Relaxed point defects in GaZnPS (Pmn21)

Each is one defect in a periodic cell, named by the atoms that it adds and removes. Nearby atoms may have rearranged, and its site needn't be the most stable one. Unless it was free, the lattice is the bulk crystal's, which may come from another functional.

Cu in place of one Zn atom (CuGa24P24S24Zn23, charge +1), relaxed in r2SCAN:
96
Lattice="0 0 10.8537 11.5012 0 0 0 15.3334 0" pbc="T T T"
Ga 0.012 12.48 0.033
Ga 3.841 12.473 0.034
Ga 7.677 12.477 0.034
Zn 3.806 4.769 0.05
Zn 7.658 4.782 0.065
Cu 11.488 4.77 0.067
Zn 3.831 8.609 0.135
Zn 7.668 8.614 0.134
Zn 11.495 8.567 0.106
P 1.927 0.957 1.324
P 5.757 0.973 1.327
P 9.587 0.971 1.324
S 1.878 4.745 1.39
S 5.731 4.809 1.447
S 9.595 4.784 1.403
P 1.929 12.407 1.373
P 5.766 12.416 1.375
P 9.601 12.416 1.371
S 1.907 8.577 1.462
S 5.75 8.599 1.473
S 9.588 8.591 1.466
Ga 1.903 2.845 2.732
Ga 5.736 2.852 2.744
Ga 9.571 2.869 2.724
Ga 1.923 14.361 2.671
Ga 5.752 14.372 2.67
Ga 9.587 14.372 2.669
Zn 1.889 6.657 2.797
Zn 5.73 6.71 2.846
Zn 9.565 6.68 2.811
Zn 1.93 10.536 2.761
Zn 9.605 10.548 2.762
Zn 5.77 10.551 2.771
P 3.846 14.349 4.046
P 0.013 14.351 4.041
P 7.685 14.361 4.048
P 3.828 2.901 4.079
P 7.667 2.909 4.076
P 11.494 2.905 4.07
S 3.802 6.712 4.164
S 7.657 6.728 4.172
S 11.487 6.714 4.157
S 0.017 10.508 4.166
S 3.846 10.506 4.163
S 7.69 10.515 4.168
Ga 3.825 0.96 5.385
Ga 7.67 0.977 5.387
Ga 11.495 0.969 5.378
Zn 3.812 4.773 5.473
Zn 7.643 4.781 5.468
Zn 11.486 4.774 5.466
Ga 0.008 12.476 5.459
Ga 3.842 12.469 5.461
Ga 7.681 12.481 5.462
Zn -0.001 8.602 5.55
Zn 3.821 8.603 5.551
Zn 7.672 8.614 5.56
P 5.761 0.971 6.748
P 1.914 0.972 6.759
P 9.609 0.996 6.78
P 1.928 12.412 6.797
P 5.766 12.413 6.793
P 9.602 12.42 6.803
S 1.901 4.812 6.865
S 5.735 4.811 6.871
S 9.568 4.825 6.859
S 1.913 8.596 6.894
S 5.745 8.591 6.888
S 9.588 8.598 6.897
Ga 1.921 14.366 8.096
Ga 5.754 14.365 8.09
Ga 9.584 14.377 8.099
Ga 1.901 2.866 8.18
Ga 5.74 2.851 8.163
Ga 9.568 2.905 8.193
Zn 1.932 10.548 8.196
Zn 5.768 10.547 8.188
Zn 9.608 10.551 8.197
Zn 1.887 6.711 8.28
Zn 5.737 6.713 8.277
Zn 9.595 6.717 8.286
P 3.836 2.898 9.502
P 7.655 2.911 9.513
P 0.009 2.953 9.534
P 3.849 14.344 9.464
P 0.012 14.363 9.464
P 7.675 14.351 9.466
S 3.82 6.723 9.609
S 7.659 6.726 9.608
S 11.493 6.668 9.607
S 0.019 10.503 9.6
S 3.854 10.509 9.593
S 7.683 10.513 9.592
Ga 3.831 0.952 10.804
Ga 7.663 0.958 10.807
Ga 11.495 0.99 10.807

Cu in place of one Zn atom (CuGa24P24S24Zn23, atomic moments summing to 0.7 μB), relaxed in r2SCAN:
96
Lattice="0 0 10.8537 11.5012 0 0 0 15.3334 0" pbc="T T T"
Ga 0.004 12.495 0.025
Ga 3.84 12.485 0.023
Ga 7.667 12.488 0.022
Zn 3.817 4.773 0.051
Zn 7.679 4.78 0.058
Cu 11.496 4.78 0.064
Zn 3.83 8.618 0.124
Zn 7.672 8.62 0.123
Zn 11.499 8.58 0.098
P 1.921 0.972 1.314
P 5.753 0.979 1.313
P 9.582 0.98 1.314
S 1.894 4.765 1.399
S 5.746 4.816 1.443
S 9.599 4.792 1.412
P 1.923 12.421 1.355
P 5.756 12.429 1.366
P 9.585 12.423 1.356
S 1.911 8.587 1.459
S 5.751 8.6 1.462
S 9.589 8.596 1.458
Ga 1.917 2.85 2.732
Ga 5.747 2.85 2.74
Ga 9.583 2.864 2.727
Zn 1.918 10.552 2.745
Zn 9.592 10.556 2.747
Ga 1.918 14.373 2.663
Ga 5.752 14.384 2.67
Ga 9.587 14.378 2.66
Zn 1.901 6.664 2.798
Zn 5.743 6.709 2.839
Zn 9.579 6.683 2.808
Zn 5.756 10.558 2.752
P 0.002 14.36 4.028
P 3.832 14.36 4.034
P 7.677 14.367 4.036
P -0.001 2.911 4.066
P 3.832 2.914 4.072
P 7.669 2.918 4.068
S 3.835 10.515 4.149
S 3.814 6.725 4.161
S 7.668 6.733 4.167
S 11.496 6.727 4.159
S 0.005 10.518 4.152
S 7.675 10.517 4.152
Ga 3.832 0.969 5.38
Ga 7.672 0.979 5.381
Ga 11.499 0.969 5.373
Ga 0.002 12.488 5.449
Ga 7.672 12.488 5.449
Zn 0 4.775 5.459
Zn 3.828 4.776 5.467
Zn 7.662 4.779 5.464
Zn 0.002 8.615 5.54
Zn 3.825 8.614 5.542
Zn 7.672 8.619 5.548
Ga 3.836 12.484 5.451
P 1.91 0.983 6.748
P 5.754 0.977 6.741
P 9.599 0.994 6.761
P 1.918 12.422 6.784
P 5.755 12.421 6.782
P 9.59 12.427 6.786
S 1.913 4.82 6.86
S 5.747 4.821 6.865
S 9.583 4.829 6.854
S 1.915 8.599 6.885
S 5.747 8.594 6.882
S 9.589 8.603 6.885
Ga 1.92 14.375 8.089
Ga 5.751 14.371 8.087
Ga 9.585 14.379 8.092
Ga 1.916 2.866 8.177
Ga 5.75 2.852 8.159
Ga 9.579 2.889 8.182
Zn 1.917 10.557 8.178
Zn 5.755 10.555 8.175
Zn 9.595 10.56 8.18
Zn 1.892 6.71 8.272
Zn 5.747 6.712 8.273
Zn 9.603 6.716 8.272
P 3.842 2.911 9.5
P 7.658 2.917 9.505
P 0.007 2.967 9.524
P 0.004 14.376 9.453
P 3.837 14.355 9.453
P 7.668 14.358 9.452
S 3.826 6.733 9.602
S 7.67 6.734 9.601
S 11.498 6.685 9.599
S 0.006 10.514 9.586
S 3.839 10.516 9.579
S 7.672 10.519 9.578
Ga -0.001 0.996 10.806
Ga 3.834 0.96 10.802
Ga 7.667 0.962 10.802

Cu in place of one Zn atom (CuGa24P24S24Zn23, charge -1), relaxed in r2SCAN:
96
Lattice="0 0 10.8537 11.5012 0 0 0 15.3334 0" pbc="T T T"
Zn 3.82 4.781 0.039
Zn 7.678 4.782 0.038
Zn 11.499 4.799 0.016
Ga 3.831 12.477 0.026
Ga 7.673 12.477 0.025
Cu 0.007 8.632 0.122
Zn 3.8 8.62 0.157
Zn 7.705 8.618 0.155
P 1.916 0.976 1.311
P 5.749 0.975 1.31
P 9.583 0.977 1.31
P 1.91 12.417 1.349
S 1.913 4.822 1.446
S 5.749 4.817 1.437
S 9.585 4.821 1.447
S 1.893 8.613 1.446
S 9.61 8.612 1.446
P 5.752 12.421 1.357
P 9.592 12.418 1.35
S 5.753 8.597 1.464
Ga 5.749 2.848 2.733
Ga 1.915 2.853 2.73
Ga 9.585 2.852 2.731
Zn 1.92 10.535 2.731
Zn 9.592 10.533 2.73
Ga 1.915 14.363 2.652
Ga 5.75 14.37 2.661
Ga 9.587 14.365 2.652
Zn 5.748 6.717 2.844
Zn 1.915 6.763 2.811
Zn 9.58 6.763 2.811
Zn 5.757 10.553 2.755
P -0.001 14.354 4.023
P 3.831 14.353 4.024
P 7.669 14.353 4.023
P -0.001 2.912 4.067
P 3.832 2.912 4.068
P 7.665 2.912 4.067
S 3.83 6.733 4.182
S 7.667 6.734 4.181
S 11.499 6.733 4.172
S 0.004 10.518 4.157
S 3.84 10.516 4.158
S 7.671 10.515 4.159
Ga -0.001 0.959 5.369
Ga 3.832 0.959 5.371
Ga 7.668 0.959 5.37
Zn -0.001 4.78 5.46
Zn 3.831 4.777 5.467
Zn 7.669 4.777 5.466
Ga 0.001 12.481 5.45
Ga 3.834 12.481 5.453
Ga 7.668 12.48 5.452
Zn 0.002 8.619 5.552
Zn 3.827 8.622 5.561
Zn 7.677 8.622 5.562
P 1.915 0.976 6.736
P 5.75 0.977 6.737
P 9.584 0.974 6.736
P 1.918 12.416 6.786
P 5.751 12.417 6.788
P 9.584 12.415 6.785
S 1.917 4.814 6.864
S 5.751 4.816 6.869
S 9.583 4.814 6.864
S 1.915 8.598 6.897
S 5.752 8.598 6.897
S 9.589 8.599 6.897
Ga 1.917 14.37 8.085
Ga 5.751 14.37 8.087
Ga 9.583 14.368 8.085
Ga 1.913 2.848 8.16
Ga 5.75 2.848 8.164
Ga 9.586 2.848 8.159
Zn 1.877 10.559 8.206
Zn 5.752 10.557 8.199
Zn 9.625 10.559 8.208
Zn 1.874 6.71 8.291
Zn 5.751 6.712 8.281
Zn 9.629 6.711 8.29
P -0.001 14.355 9.447
P 3.831 2.912 9.497
P 7.668 2.914 9.496
P 11.5 2.91 9.496
P 3.835 14.353 9.453
P 7.665 14.354 9.454
S 3.828 6.737 9.604
S 7.675 6.735 9.601
S 0.001 6.753 9.632
S 0.001 10.488 9.602
S 3.83 10.514 9.583
S 7.673 10.513 9.584
Ga -0.001 0.957 10.795
Ga 3.832 0.958 10.799
Ga 7.668 0.96 10.799
Ga 0 12.448 10.841
